Relaxed point defects in Ca2GeO4 (Pnma)

Each is one defect in a periodic cell, named by the atoms that it adds and removes. Nearby atoms may have rearranged, and its site needn't be the most stable one. Unless it was free, the lattice is the bulk crystal's, which may come from another functional.

Co in place of one Ge atom (Ca32CoGe15O64, charge -1, atomic moments summing to 3.8 μB), loosely relaxed in r2SCAN:
112
Lattice="0 -6.7777 -10.4763 0 6.7777 -10.4763 11.3877 -6.7777 0" pbc="T T T"
O 1.853 -0.288 -19.496
Ge 1.091 -1.69 -18.699
Ca 5.683 -3.379 -18.333
Ge 10.289 -5.084 -17.972
O 9.515 -6.492 -17.19
O 9.513 -3.676 -17.192
O 0.53 1.694 -17.216
O 6.769 -1.717 -17.106
O 3.814 -3.675 -16.858
O 1.038 -1.697 -16.941
O 3.787 0.253 -16.943
O 6.224 -5.083 -16.831
Ge 4.59 -5.083 -16.078
Ca 3.194 -1.638 -15.795
Ca 8.2 -5.084 -15.671
Ca 0.003 0 -15.715
Ca 0 3.387 -15.714
Ge 6.798 -1.702 -15.35
O 7.568 -7.056 -14.564
O 7.571 -3.112 -14.563
O 5.163 -1.71 -14.602
O 10.323 -5.084 -14.493
O 4.634 -5.085 -14.319
O 10.85 -8.472 -14.206
O 1.868 -3.108 -14.242
O 1.869 -0.29 -14.242
Ge 1.102 -1.699 -13.461
Ca 2.553 1.692 -13.172
Ca 5.692 -6.784 -13.095
Ca 2.512 -5.084 -13.149
Ca 5.694 -3.388 -13.096
Ca 5.687 0.004 -13.104
Ca 8.871 -8.473 -13.042
Ca 8.873 -1.695 -13.043
Ge 10.297 -5.084 -12.733
O 9.512 -10.455 -11.951
O 0.532 -5.084 -11.986
O 0.548 1.694 -11.991
O 6.755 -8.468 -11.866
O 9.523 -6.491 -11.948
O 9.523 -3.678 -11.949
O 6.758 -1.703 -11.868
O 1.063 -1.7 -11.701
O 1.064 5.087 -11.702
O 3.821 -6.492 -11.632
O 6.233 -5.086 -11.599
O 3.822 -3.678 -11.633
O 3.815 0.279 -11.598
O 6.23 1.692 -11.572
O 3.816 3.106 -11.6
Ge 4.597 -5.085 -10.844
Ge 4.593 1.693 -10.833
Ca 3.189 -8.463 -10.513
Ca 0 -6.774 -10.477
Ca 0 -3.394 -10.477
Ca 3.189 -1.707 -10.512
Ca 0.013 0.001 -10.482
Ca 0.012 3.387 -10.483
Ca 8.2 -5.085 -10.415
Ca 8.198 1.695 -10.425
Ge 6.786 -8.463 -10.105
Ge 6.789 -1.703 -10.107
O 5.156 -8.465 -9.355
O 5.159 -1.701 -9.358
O 10.319 -11.862 -9.255
O 7.559 -9.88 -9.329
O 7.58 -7.066 -9.333
O 10.341 -5.084 -9.256
O 7.583 -3.1 -9.334
O 7.562 -0.287 -9.33
O 4.635 -5.084 -9.095
O 4.628 1.694 -9.071
O 10.846 -8.47 -8.982
O 1.853 -3.106 -9.018
O 10.846 -1.699 -8.984
O 1.87 -0.291 -8.996
O 1.87 3.676 -8.996
Ge 1.091 -1.703 -8.222
Ca 2.549 -5.089 -7.869
Ca 5.684 -0.01 -7.857
Ca 2.511 1.693 -7.9
Ca 8.869 -8.466 -7.815
Ca 5.67 -6.749 -7.788
Ca 5.68 -3.418 -7.8
Ca 8.872 -1.701 -7.814
Ge 10.296 -5.084 -7.495
O 9.531 -6.497 -6.719
O 9.531 -3.671 -6.72
O 0.541 1.693 -6.738
O 6.769 -1.674 -6.631
O 3.794 -3.64 -6.477
O 1.04 -1.696 -6.463
O 6.282 -5.078 -6.406
O 3.816 0.285 -6.381
Co 4.562 -5.069 -5.559
Ca 3.194 -1.747 -5.319
Ca 11.383 -6.778 -5.236
Ca 8.161 -5.083 -5.227
Ca 11.384 -3.39 -5.236
Ge 6.797 -1.69 -4.873
O 7.582 -7.08 -4.09
O 7.583 -3.088 -4.088
O 5.161 -1.687 -4.126
O 10.324 -5.084 -4.018
O 4.668 -5.091 -3.752
O 1.871 -3.101 -3.767
O 1.87 -0.284 -3.768
O 10.852 -8.475 -3.73
Ge 1.103 -1.692 -2.985
Ca 5.687 -3.401 -2.629
Ge 10.284 -5.083 -2.261
O 9.514 -6.49 -1.474

Co in place of one Ge atom (Ca32CoGe15O64, charge +1), relaxed in r2SCAN:
112
Lattice="0 -6.7777 -10.4763 0 6.7777 -10.4763 11.3877 -6.7777 0" pbc="T T T"
O 1.888 -0.296 -19.458
Ge 1.104 -1.706 -18.686
Ca 5.688 -3.394 -18.339
Ge 10.285 -5.084 -17.969
O 9.512 -6.491 -17.187
O 9.512 -3.676 -17.188
O 0.535 1.694 -17.218
O 6.73 -1.677 -17.117
O 3.816 -3.678 -16.857
O 1.086 -1.695 -16.925
O 6.224 -5.081 -16.832
O 3.84 0.355 -16.827
Ge 4.595 -5.083 -16.074
Ca 11.377 -6.781 -15.713
Ca 8.201 -5.083 -15.669
Ca 11.378 -3.388 -15.714
Ca 3.165 -1.756 -15.713
Ge 6.784 -1.695 -15.358
O 7.56 -7.069 -14.577
O 7.562 -3.096 -14.576
O 5.15 -1.693 -14.601
O 10.326 -5.083 -14.491
O 4.625 -5.084 -14.315
O 10.848 -8.475 -14.21
O 1.866 -3.102 -14.229
O 1.87 -0.291 -14.24
Ge 1.087 -1.692 -13.448
Ca 8.875 -8.47 -13.051
Ca 5.692 -6.772 -13.093
Ca 2.505 -5.084 -13.127
Ca 5.693 -3.396 -13.093
Ca 8.875 -1.696 -13.051
Ca 5.706 -0.023 -13.088
Ca 2.46 1.694 -13.134
Ge 10.277 -5.083 -12.733
O 9.505 -6.492 -11.952
O 0.531 -5.083 -11.969
O 9.504 -3.674 -11.952
O 0.519 1.694 -11.971
O 9.51 -10.452 -11.948
O 6.749 -8.472 -11.876
O 6.75 -1.696 -11.875
O 1.052 -1.691 -11.691
O 3.822 0.292 -11.657
O 3.822 3.097 -11.658
O 1.052 5.078 -11.691
O 3.815 -6.492 -11.608
O 6.22 -5.084 -11.58
O 3.816 -3.675 -11.608
O 6.224 1.693 -11.621
Ge 4.592 1.695 -10.858
Ge 4.588 -5.084 -10.83
Ca 11.38 -10.163 -10.469
Ca 3.177 -8.483 -10.532
Ca 11.37 -6.779 -10.466
Ca 11.371 -3.39 -10.466
Ca 3.177 -1.684 -10.532
Ca 11.379 -0.006 -10.469
Ca 8.202 -5.083 -10.439
Ca 8.2 1.694 -10.432
Ge 6.79 -8.475 -10.118
Ge 6.79 -1.691 -10.117
O 5.154 -8.47 -9.363
O 5.153 -1.693 -9.363
O 10.327 -11.861 -9.252
O 7.561 -9.879 -9.333
O 7.554 -7.061 -9.33
O 7.551 -3.105 -9.327
O 7.563 -0.288 -9.334
O 10.306 -5.084 -9.25
O 4.623 -5.082 -9.062
O 4.627 1.695 -9.1
O 10.856 -8.475 -8.953
O 1.89 -3.095 -8.98
O 10.856 -1.695 -8.953
O 1.872 -0.283 -9.005
O 1.873 3.671 -9.005
Ge 1.104 -1.684 -8.21
Ca 5.703 -6.787 -7.893
Ca 2.471 -5.085 -7.942
Ca 5.699 -3.376 -7.893
Ca 5.69 0.009 -7.863
Ca 2.5 1.694 -7.905
Ca 8.873 -8.479 -7.807
Ca 8.873 -1.689 -7.806
Ge 10.269 -5.084 -7.492
O 9.486 -6.485 -6.702
O 9.487 -3.681 -6.703
O 0.517 1.695 -6.744
O 6.73 -1.711 -6.641
O 3.832 -3.748 -6.352
O 1.086 -1.695 -6.449
O 3.818 0.288 -6.38
O 6.137 -5.079 -6.305
Co 4.573 -5.083 -5.613
Ca 11.378 -6.778 -5.238
Ca 11.379 -3.389 -5.238
Ca 3.165 -1.633 -5.236
Ca 8.228 -5.082 -5.15
Ge 6.783 -1.694 -4.882
O 7.547 -7.055 -4.102
O 7.548 -3.11 -4.101
O 5.15 -1.698 -4.124
O 10.32 -5.083 -4.01
O 4.605 -5.084 -3.936
O 1.871 -3.099 -3.762
O 1.865 -0.288 -3.753
O 10.847 -8.471 -3.734
Ge 1.087 -1.698 -2.972
Ca 5.707 -3.367 -2.611
Ge 10.287 -5.083 -2.248
O 9.511 -6.493 -1.472

Co in place of one Ge atom (Ca32CoGe15O64, charge +3, atomic moments summing to 1.9 μB), loosely relaxed in r2SCAN:
112
Lattice="0 -6.7777 -10.4763 0 6.7777 -10.4763 11.3877 -6.7777 0" pbc="T T T"
O 1.893 -0.319 -19.489
Ge 1.109 -1.724 -18.702
Ca 5.655 -3.364 -18.378
Ge 10.283 -5.062 -17.977
O 0.548 1.71 -17.25
O 9.506 -6.458 -17.175
O 9.522 -3.655 -17.183
O 6.595 -1.594 -17.171
O 3.827 -3.665 -16.85
O 1.116 -1.672 -16.94
O 6.261 -5.011 -16.832
O 4.162 0.319 -16.578
Ge 4.636 -5.052 -16.072
Ca 8.23 -5.047 -15.681
Ca 0.031 -3.376 -15.725
Ca 3.097 -1.866 -15.665
Ca 0.008 0.018 -15.728
Ge 6.585 -1.59 -15.43
O 7.525 -7.05 -14.606
O 7.653 -2.72 -14.613
O 10.326 -5.062 -14.503
O 5.057 -1.746 -14.536
O 4.669 -5.071 -14.311
O 10.85 -8.453 -14.236
O 1.833 -3.107 -14.207
O 1.887 -0.293 -14.246
Ge 1.071 -1.671 -13.442
Ca 2.459 1.717 -13.156
Ca 8.885 -8.45 -13.086
Ca 5.683 -6.786 -13.078
Ca 2.496 -5.048 -13.107
Ca 5.764 -3.42 -13.08
Ca 8.984 -1.767 -12.941
Ca 5.582 -0.13 -12.859
Ge 10.306 -5.11 -12.745
O 9.487 -10.437 -11.968
O 9.529 -6.51 -11.965
O 0.543 1.689 -11.989
O 6.798 -8.47 -11.903
O 0.518 -5.063 -11.947
O 9.523 -3.712 -11.947
O 6.839 -1.726 -11.87
O 1.045 -1.688 -11.689
O 3.817 3.119 -11.662
O 1.027 5.076 -11.693
O 3.8 -6.457 -11.61
O 6.237 -5.097 -11.558
O 3.863 -3.626 -11.639
O 3.74 0.32 -11.583
O 6.191 1.659 -11.557
Ge 4.588 -5.051 -10.852
Ge 4.544 1.725 -10.82
Ca 3.17 -8.47 -10.56
Ca 11.324 -10.12 -10.475
Ca 3.157 -1.677 -10.51
Ca 0.01 0.004 -10.467
Ca 11.347 -0.014 -10.485
Ca 0.023 3.364 -10.461
Ca 8.248 -5.1 -10.45
Ca 8.203 1.701 -10.433
Ge 6.838 -8.494 -10.15
Ge 6.843 -1.685 -10.109
O 5.18 -8.451 -9.437
O 7.605 -7.077 -9.367
O 5.189 -1.671 -9.392
O 10.34 -11.853 -9.259
O 7.577 -9.885 -9.325
O 10.33 -5.093 -9.257
O 7.579 -3.114 -9.322
O 7.613 -0.287 -9.328
O 4.565 -5.03 -9.074
O 4.608 1.715 -9.069
O 1.888 -3.053 -8.985
O 10.863 -1.703 -8.962
O 1.878 -0.262 -8.995
O 1.893 3.661 -9.01
O 10.852 -8.448 -8.92
Ca 2.339 -5.08 -8.159
Ge 1.102 -1.649 -8.197
Ca 5.751 -6.733 -8.084
Ca 5.752 -3.364 -7.979
Ca 5.726 0.043 -7.872
Ca 2.517 1.695 -7.893
Ca 8.871 -8.465 -7.791
Ca 8.903 -1.661 -7.795
Ge 10.313 -5.085 -7.506
O 9.498 -6.461 -6.687
O 9.561 -3.645 -6.739
O 6.681 -1.731 -6.652
O 0.544 1.687 -6.735
O 6.342 -5.056 -6.517
O 1.143 -1.685 -6.435
O 3.872 0.313 -6.377
O 3.66 -5.142 -6.123
Ca 11.379 -6.768 -5.236
Co 5.398 -5.555 -5.189
Ca 8.37 -4.913 -5.223
Ca 0.018 -3.376 -5.249
Ca 3.136 -1.454 -5.156
Ge 6.746 -1.678 -4.892
O 6.809 -6.561 -4.463
O 7.511 -3.109 -4.134
O 5.122 -1.741 -4.122
O 10.334 -5.067 -4.016
O 1.903 -3.054 -3.78
O 10.851 -8.469 -3.744
O 4.702 -5.185 -3.706
O 1.837 -0.24 -3.72
Ge 1.082 -1.687 -2.969
Ca 5.75 -3.375 -2.549
Ge 10.29 -5.059 -2.252
O 9.486 -6.48 -1.522

Co in place of one Ge atom (Ca32CoGe15O64, charge -3, atomic moments summing to 3.3 μB), relaxed in r2SCAN:
112
Lattice="0 -6.7777 -10.4763 0 6.7777 -10.4763 11.3877 -6.7777 0" pbc="T T T"
O 1.842 -0.279 -19.509
Ge 1.095 -1.68 -18.694
Ca 5.676 -3.375 -18.332
Ge 10.282 -5.084 -17.972
O 9.511 -6.496 -17.184
O 9.51 -3.672 -17.185
O 0.52 1.694 -17.209
O 6.787 -1.736 -17.11
O 3.786 0.16 -17
O 3.81 -3.676 -16.864
O 1.024 -1.699 -16.935
O 6.218 -5.084 -16.827
Ge 4.579 -5.084 -16.074
Ca 3.205 -1.615 -15.809
Ca 8.194 -5.084 -15.67
Ca 0 -0.003 -15.711
Ca 0 3.389 -15.712
Ge 6.808 -1.708 -15.351
O 7.574 -7.046 -14.552
O 7.575 -3.122 -14.552
O 5.172 -1.723 -14.604
O 10.316 -5.084 -14.498
O 4.631 -5.084 -14.312
O 10.85 -8.474 -14.201
O 1.855 -3.125 -14.236
O 1.86 -0.294 -14.245
Ge 1.106 -1.706 -13.455
Ca 2.568 1.693 -13.193
Ca 5.692 -6.784 -13.091
Ca 2.505 -5.084 -13.147
Ca 5.693 -3.385 -13.092
Ca 5.665 0.026 -13.125
Ca 8.872 -8.476 -13.038
Ca 8.872 -1.692 -13.039
Ge 10.288 -5.084 -12.734
O 0.525 -5.084 -11.983
O 0.54 1.694 -11.993
O 9.509 -10.453 -11.943
O 6.76 -8.472 -11.876
O 9.522 -6.495 -11.941
O 9.521 -3.673 -11.942
O 6.76 -1.697 -11.876
O 1.063 -1.703 -11.692
O 1.064 5.09 -11.692
O 3.819 -6.494 -11.64
O 6.228 -5.084 -11.597
O 3.819 -3.675 -11.642
O 3.802 0.271 -11.58
O 6.219 1.693 -11.554
O 3.802 3.116 -11.581
Ge 4.587 -5.084 -10.84
Ge 4.576 1.694 -10.825
Ca 3.19 -8.455 -10.504
Ca 0.001 -6.772 -10.472
Ca 0 -3.397 -10.472
Ca 3.19 -1.714 -10.504
Ca 0.016 0 -10.483
Ca 0.016 3.387 -10.483
Ca 8.192 -5.084 -10.404
Ca 8.187 1.694 -10.424
Ge 6.797 -8.47 -10.113
Ge 6.797 -1.699 -10.113
O 5.165 -8.475 -9.37
O 5.166 -1.694 -9.371
O 10.307 -11.862 -9.258
O 7.561 -9.89 -9.323
O 7.603 -7.078 -9.346
O 10.341 -5.084 -9.261
O 7.602 -3.09 -9.344
O 7.56 -0.279 -9.324
O 4.631 -5.083 -9.098
O 4.622 1.694 -9.058
O 10.847 -8.469 -8.983
O 1.841 -3.113 -9.033
O 10.847 -1.7 -8.984
O 1.868 -0.29 -8.993
O 1.867 3.677 -8.992
Ge 1.096 -1.711 -8.218
Ca 5.676 -0.016 -7.855
Ca 2.508 1.693 -7.901
Ca 8.873 -8.462 -7.816
Ca 5.661 -6.747 -7.774
Ca 2.596 -5.084 -7.791
Ca 5.661 -3.42 -7.774
Ca 8.873 -1.706 -7.816
Ge 10.295 -5.084 -7.497
O 9.545 -6.505 -6.719
O 9.545 -3.663 -6.719
O 0.543 1.694 -6.738
O 6.788 -1.655 -6.632
O 6.387 -5.083 -6.514
O 3.785 -3.549 -6.526
O 1.023 -1.693 -6.459
O 3.811 0.285 -6.387
Co 4.605 -5.082 -5.586
Ca 3.204 -1.776 -5.332
Ca 11.384 -6.777 -5.233
Ca 8.143 -5.084 -5.236
Ca 11.385 -3.392 -5.233
Ge 6.807 -1.683 -4.874
O 7.59 -7.086 -4.086
O 7.59 -3.081 -4.085
O 5.171 -1.669 -4.127
O 10.329 -5.084 -4.022
O 1.86 -3.098 -3.768
O 1.855 -0.266 -3.761
O 10.85 -8.474 -3.725
O 4.64 -5.084 -3.688
Ge 1.105 -1.685 -2.979
Ca 5.664 -3.417 -2.648
Ge 10.275 -5.084 -2.265
O 9.511 -6.494 -1.466

Co in place of one Ge atom (Ca32CoGe15O64, charge -2, atomic moments summing to 2.8 μB), relaxed in r2SCAN:
112
Lattice="0 -6.7777 -10.4763 0 6.7777 -10.4763 11.3877 -6.7777 0" pbc="T T T"
O 1.837 -0.281 -19.508
Ge 1.087 -1.678 -18.698
Ca 5.674 -3.372 -18.331
Ge 10.29 -5.084 -17.968
O 9.513 -6.492 -17.188
O 9.512 -3.676 -17.189
O 0.525 1.694 -17.207
O 6.788 -1.74 -17.103
O 3.788 0.156 -17.001
O 3.811 -3.681 -16.859
O 1.016 -1.7 -16.941
O 6.222 -5.085 -16.832
Ge 4.587 -5.086 -16.077
Ca 3.203 -1.613 -15.811
Ca 8.196 -5.083 -15.672
Ca 0.004 -0.002 -15.712
Ge 6.798 -1.707 -15.347
O 7.573 -7.048 -14.555
O 7.574 -3.118 -14.555
O 5.166 -1.727 -14.6
O 10.32 -5.084 -14.491
O 4.636 -5.084 -14.317
O 10.843 -8.474 -14.204
O 1.853 -3.123 -14.233
O 1.858 -0.297 -14.239
Ge 1.097 -1.707 -13.46
Ca 2.579 1.694 -13.195
Ca 5.695 -6.784 -13.089
Ca 2.512 -5.084 -13.147
Ca 5.695 -3.384 -13.09
Ca 5.662 0.028 -13.129
Ca 8.866 -8.475 -13.04
Ca 8.866 -1.693 -13.04
Ge 10.297 -5.085 -12.73
O 0.531 -5.083 -11.98
O 0.547 1.694 -11.99
O 9.513 -10.455 -11.948
O 6.76 -8.475 -11.873
O 9.523 -6.491 -11.945
O 9.523 -3.678 -11.947
O 6.76 -1.694 -11.872
O 1.057 -1.704 -11.699
O 1.057 5.092 -11.699
O 3.822 -6.49 -11.639
O 6.234 -5.084 -11.598
O 3.821 -3.677 -11.641
O 3.802 0.274 -11.574
O 6.225 1.694 -11.556
O 3.802 3.115 -11.575
Ge 4.595 -5.082 -10.843
Ge 4.585 1.694 -10.829
Ca 3.187 -8.452 -10.501
Ca 0.001 -6.77 -10.471
Ca 0 -3.397 -10.471
Ca 3.187 -1.716 -10.501
Ca 0.016 0.001 -10.482
Ca 0.015 3.388 -10.483
Ca 8.194 -5.084 -10.397
Ca 8.191 1.693 -10.425
Ge 6.793 -8.474 -10.112
Ge 6.791 -1.697 -10.111
O 5.163 -8.476 -9.372
O 7.605 -7.085 -9.351
O 5.162 -1.695 -9.37
O 10.311 -11.862 -9.252
O 7.561 -9.89 -9.326
O 10.349 -5.083 -9.254
O 7.605 -3.085 -9.349
O 7.56 -0.279 -9.327
O 4.63 -5.083 -9.104
O 4.623 1.694 -9.064
O 10.842 -8.469 -8.987
O 1.837 -3.111 -9.03
O 10.841 -1.699 -8.988
O 1.864 -0.293 -8.989
O 1.863 3.68 -8.988
Ge 1.088 -1.712 -8.221
Ca 5.672 -0.02 -7.855
Ca 2.513 1.693 -7.899
Ca 8.868 -8.461 -7.815
Ca 5.66 -6.748 -7.774
Ca 2.603 -5.085 -7.789
Ca 5.661 -3.421 -7.771
Ca 8.868 -1.707 -7.815
Ge 10.302 -5.084 -7.492
O 9.548 -6.503 -6.721
O 9.548 -3.665 -6.722
O 0.548 1.694 -6.734
O 6.789 -1.651 -6.626
O 6.389 -5.086 -6.52
O 3.787 -3.551 -6.523
O 1.017 -1.691 -6.464
O 3.81 0.287 -6.382
Co 4.607 -5.086 -5.59
Ca 3.202 -1.781 -5.333
Ca 11.384 -6.776 -5.234
Ca 8.137 -5.084 -5.242
Ca 0.004 -3.39 -5.236
Ca 11.383 -3.391 -5.233
Ge 6.798 -1.682 -4.87
O 7.591 -7.091 -4.089
O 7.59 -3.076 -4.088
O 5.166 -1.664 -4.122
O 10.333 -5.084 -4.014
O 1.857 -3.093 -3.761
O 1.853 -0.267 -3.757
O 10.843 -8.472 -3.728
O 4.644 -5.083 -3.69
Ge 1.096 -1.683 -2.984
Ca 5.662 -3.419 -2.652
Ge 10.285 -5.083 -2.26
O 9.514 -6.49 -1.472

Co in place of one Ge atom (Ca32CoGe15O64, atomic moments summing to 4.7 μB), relaxed in r2SCAN:
112
Lattice="0 -6.7777 -10.4763 0 6.7777 -10.4763 11.3877 -6.7777 0" pbc="T T T"
O 1.873 -0.285 -19.474
Ge 1.1 -1.694 -18.692
Ca 5.692 -3.389 -18.336
Ge 10.292 -5.084 -17.972
O 9.517 -6.492 -17.19
O 9.517 -3.676 -17.191
O 0.537 1.694 -17.216
O 6.753 -1.694 -17.113
O 3.82 -3.678 -16.858
O 1.062 -1.695 -16.933
O 3.824 0.275 -16.883
O 6.228 -5.085 -16.831
Ge 4.596 -5.084 -16.075
Ca 3.181 -1.708 -15.753
Ca 11.383 -6.78 -15.712
Ca 8.204 -5.084 -15.67
Ca 11.384 -3.389 -15.712
Ge 6.792 -1.698 -15.354
O 7.568 -7.065 -14.572
O 7.568 -3.104 -14.571
O 5.158 -1.702 -14.602
O 10.325 -5.084 -14.493
O 4.634 -5.084 -14.316
O 10.852 -8.475 -14.207
O 1.872 -3.104 -14.239
O 1.872 -0.292 -14.243
Ge 1.097 -1.697 -13.455
Ca 2.514 1.694 -13.155
Ca 5.696 -6.779 -13.094
Ca 2.511 -5.084 -13.141
Ca 5.696 -3.39 -13.094
Ca 5.687 0 -13.104
Ca 8.874 -8.474 -13.047
Ca 8.875 -1.693 -13.048
Ge 10.29 -5.084 -12.734
O 9.515 -10.454 -11.951
O 9.517 -6.492 -11.95
O 0.535 -5.083 -11.981
O 9.517 -3.676 -11.952
O 0.538 1.695 -11.984
O 6.753 -8.475 -11.873
O 6.752 -1.694 -11.874
O 1.062 -1.697 -11.697
O 1.062 5.084 -11.697
O 3.822 -6.492 -11.621
O 6.229 -5.084 -11.589
O 3.821 -3.677 -11.621
O 3.818 0.284 -11.621
O 6.227 1.693 -11.593
O 3.818 3.1 -11.621
Ge 4.595 -5.084 -10.838
Ge 4.594 1.692 -10.841
Ca 3.184 -8.473 -10.523
Ca 0.001 -6.777 -10.475
Ca 0 -3.391 -10.474
Ca 3.184 -1.696 -10.522
Ca 0.004 0 -10.477
Ca 0.003 3.388 -10.477
Ca 8.206 -5.084 -10.43
Ca 8.201 1.693 -10.431
Ge 6.79 -8.471 -10.113
Ge 6.79 -1.696 -10.115
O 5.157 -8.471 -9.36
O 5.157 -1.698 -9.361
O 10.326 -11.862 -9.254
O 7.565 -9.88 -9.332
O 7.566 -7.063 -9.333
O 10.328 -5.084 -9.255
O 7.568 -3.103 -9.334
O 7.564 -0.288 -9.332
O 4.629 -5.084 -9.079
O 4.631 1.694 -9.081
O 10.854 -8.473 -8.971
O 1.873 -3.105 -8.997
O 10.855 -1.695 -8.971
O 1.874 -0.289 -9
O 1.874 3.677 -8.999
Ge 1.099 -1.696 -8.217
Ca 5.691 -6.776 -7.855
Ca 2.518 -5.084 -7.896
Ca 5.694 -3.392 -7.858
Ca 5.69 -0.003 -7.859
Ca 2.51 1.694 -7.904
Ca 8.875 -8.473 -7.813
Ca 8.876 -1.695 -7.814
Ge 10.289 -5.084 -7.496
O 9.515 -6.492 -6.713
O 9.514 -3.676 -6.714
O 0.534 1.694 -6.742
O 6.753 -1.697 -6.636
O 1.062 -1.696 -6.457
O 6.238 -5.084 -6.384
O 3.826 -3.668 -6.408
O 3.819 0.287 -6.381
Co 4.596 -5.086 -5.609
Ca 3.181 -1.685 -5.278
Ca 11.385 -6.778 -5.238
Ca 8.205 -5.084 -5.189
Ca 11.385 -3.39 -5.238
Ge 6.792 -1.694 -4.877
O 7.565 -7.066 -4.098
O 7.565 -3.103 -4.097
O 5.158 -1.689 -4.125
O 10.323 -5.084 -4.016
O 4.633 -5.084 -3.833
O 1.874 -3.098 -3.766
O 1.871 -0.285 -3.764
O 10.852 -8.472 -3.732
Ge 1.098 -1.694 -2.98
Ca 5.688 -3.392 -2.627
Ge 10.288 -5.084 -2.256
O 9.516 -6.492 -1.473

Co in place of one Ge atom (Ca32CoGe15O64, charge +2, atomic moments summing to 0.9 μB), loosely relaxed in r2SCAN:
112
Lattice="0 -6.7777 -10.4763 0 6.7777 -10.4763 11.3877 -6.7777 0" pbc="T T T"
O 1.892 -0.301 -19.456
Ge 1.11 -1.712 -18.681
Ca 5.69 -3.399 -18.343
Ge 10.286 -5.083 -17.972
O 9.515 -6.49 -17.188
O 9.514 -3.675 -17.188
O 0.54 1.696 -17.225
O 6.717 -1.663 -17.124
O 3.823 -3.678 -16.857
O 1.098 -1.698 -16.921
O 6.23 -5.082 -16.831
O 3.832 0.368 -16.798
Ge 4.601 -5.083 -16.074
Ca 11.383 -6.778 -15.719
Ca 8.206 -5.084 -15.669
Ca 3.157 -1.799 -15.697
Ge 6.778 -1.687 -15.367
O 7.553 -7.076 -14.585
O 7.553 -3.089 -14.585
O 5.149 -1.679 -14.599
O 10.33 -5.083 -14.494
O 4.626 -5.082 -14.315
O 10.852 -8.468 -14.21
O 1.863 -3.103 -14.219
O 1.875 -0.29 -14.237
Ge 1.087 -1.688 -13.442
Ca 8.876 -8.467 -13.058
Ca 5.693 -6.77 -13.093
Ca 2.505 -5.084 -13.122
Ca 5.693 -3.398 -13.09
Ca 8.877 -1.7 -13.055
Ca 5.724 -0.027 -13.069
Ca 2.446 1.695 -13.114
Ge 10.272 -5.084 -12.737
O 9.511 -10.451 -11.954
O 9.5 -6.492 -11.956
O 0.531 -5.083 -11.96
O 9.499 -3.676 -11.957
O 0.512 1.695 -11.967
O 6.758 -8.47 -11.88
O 6.759 -1.699 -11.879
O 1.049 -1.684 -11.686
O 3.827 0.292 -11.667
O 3.827 3.096 -11.67
O 1.048 5.071 -11.687
O 3.815 -6.494 -11.602
O 6.216 -5.084 -11.574
O 3.816 -3.673 -11.602
O 6.228 1.693 -11.62
Ge 4.592 1.695 -10.863
Ge 4.583 -5.084 -10.826
Ca 11.373 -10.155 -10.469
Ca 3.173 -8.49 -10.537
Ca 11.363 -6.777 -10.461
Ca 11.363 -3.391 -10.461
Ca 3.173 -1.678 -10.535
Ca 11.372 -0.012 -10.469
Ca 8.205 -5.084 -10.441
Ca 8.207 1.695 -10.427
Ge 6.798 -8.48 -10.122
Ge 6.799 -1.687 -10.121
O 5.157 -8.476 -9.373
O 5.158 -1.692 -9.372
O 10.336 -11.861 -9.254
O 7.568 -9.88 -9.335
O 7.549 -7.06 -9.33
O 7.549 -3.107 -9.329
O 7.568 -0.286 -9.335
O 10.298 -5.083 -9.248
O 4.616 -5.083 -9.054
O 4.628 1.694 -9.106
O 1.893 -3.089 -8.978
O 1.872 -0.278 -9.005
O 1.872 3.666 -9.005
O 10.859 -8.472 -8.941
O 10.859 -1.697 -8.941
Ge 1.11 -1.678 -8.204
Ca 2.444 -5.085 -7.981
Ca 5.704 -6.8 -7.926
Ca 5.707 -3.368 -7.926
Ca 5.691 0.01 -7.864
Ca 2.507 1.694 -7.903
Ca 8.872 -8.479 -7.802
Ca 8.87 -1.687 -7.8
Ge 10.264 -5.083 -7.492
O 9.483 -6.483 -6.696
O 9.484 -3.681 -6.698
O 0.514 1.695 -6.747
O 6.715 -1.727 -6.645
O 1.1 -1.693 -6.444
O 3.823 0.289 -6.38
O 6.118 -5.083 -6.295
O 3.829 -3.755 -6.332
Co 4.571 -5.078 -5.629
Ca 11.383 -10.166 -5.242
Ca 11.38 -6.778 -5.237
Ca 11.38 -3.389 -5.236
Ca 3.16 -1.59 -5.217
Ca 8.252 -5.079 -5.13
Ge 6.778 -1.703 -4.886
O 7.538 -7.047 -4.11
O 7.54 -3.119 -4.106
O 5.148 -1.711 -4.121
O 4.583 -5.09 -3.971
O 10.326 -5.084 -4.008
O 1.873 -3.099 -3.761
O 10.849 -8.477 -3.734
O 1.86 -0.286 -3.743
Ge 1.085 -1.701 -2.966
Ca 5.724 -3.363 -2.596
Ge 10.292 -5.083 -2.246
O 9.511 -6.494 -1.477
